Relaxed surfaces of YTe (Fm-3m)

Miller indices refer to the conventional cell with roughly a = 6.1 Å. A slab's termination, or an adsorbate's site, needn't be the most stable one. Unless it was free, the lattice is the bulk crystal's, which may come from another functional.

A (100) slab with H added as an adsorbate (HTe6Y6), relaxed in RPBE with the first 8 atoms held:
13
Lattice="4.4017 4.4017 0 -4.4017 4.4017 0 0 0 21.5249" pbc="T T F"
Te 0 0 6.135
Te 0 4.402 6.135
Y -2.201 2.201 6.632
Y 2.201 2.201 6.632
Y 0 0 9.512
Te -2.201 2.201 9.512
Te 2.201 2.201 9.512
Y 0 4.402 9.512
Y -1.732 2.201 12.494
Y 1.732 2.201 12.494
Te 0 4.804 12.625
Te 0 8.402 12.625
H 0 2.201 13.736

A (100) slab with H added as an adsorbate (HTe6Y6), relaxed in RPBE with the first 8 atoms held:
13
Lattice="4.4017 4.4017 0 -4.4017 4.4017 0 0 0 21.5249" pbc="T T F"
Te 0 0 6.135
Te 0 4.402 6.135
Y -2.201 2.201 6.632
Y 2.201 2.201 6.632
Y 0 0 9.512
Te -2.201 2.201 9.512
Te 2.201 2.201 9.512
Y 0 4.402 9.512
Y -2.201 2.201 12.432
Y 2.2 2.2 12.65
Te 0 4.402 12.749
Te 4.401 4.401 12.75
H 2.202 2.202 14.627

A (100) slab with CH3 added as an adsorbate (CH3Te6Y6), relaxed in RPBE with the first 8 atoms held:
16
Lattice="4.4017 4.4017 0 -4.4017 4.4017 0 0 0 21.5249" pbc="T T F"
Te 0 0 6.135
Te 0 4.402 6.135
Y -2.201 2.201 6.632
Y 2.201 2.201 6.632
Y 0 0 9.512
Te -2.201 2.201 9.512
Te 2.201 2.201 9.512
Y 0 4.402 9.512
Y -2.199 2.201 12.414
Te 0 4.404 12.714
Te 0 8.801 12.714
Y 2.193 2.201 12.878
C 2.141 2.201 15.232
H 1.11 2.201 15.629
H 2.643 3.086 15.664
H -1.759 5.718 15.664

A (100) slab with CH3 added as an adsorbate (CH3Te6Y6), relaxed in RPBE with the first 8 atoms held:
16
Lattice="4.4017 4.4017 0 -4.4017 4.4017 0 0 0 21.5249" pbc="T T F"
Te 0 0 6.135
Te 0 4.402 6.135
Y -2.201 2.201 6.632
Y 2.201 2.201 6.632
Y 0 0 9.512
Te -2.201 2.201 9.512
Te 2.201 2.201 9.512
Y 0 4.402 9.512
Y -1.68 2.197 12.531
Y 1.725 2.2 12.624
Te 0.003 4.799 12.596
Te 0.005 8.403 12.593
C 0.22 2.196 14.66
H -0.85 2.192 14.97
H 0.628 1.302 15.167
H 0.621 3.093 15.169
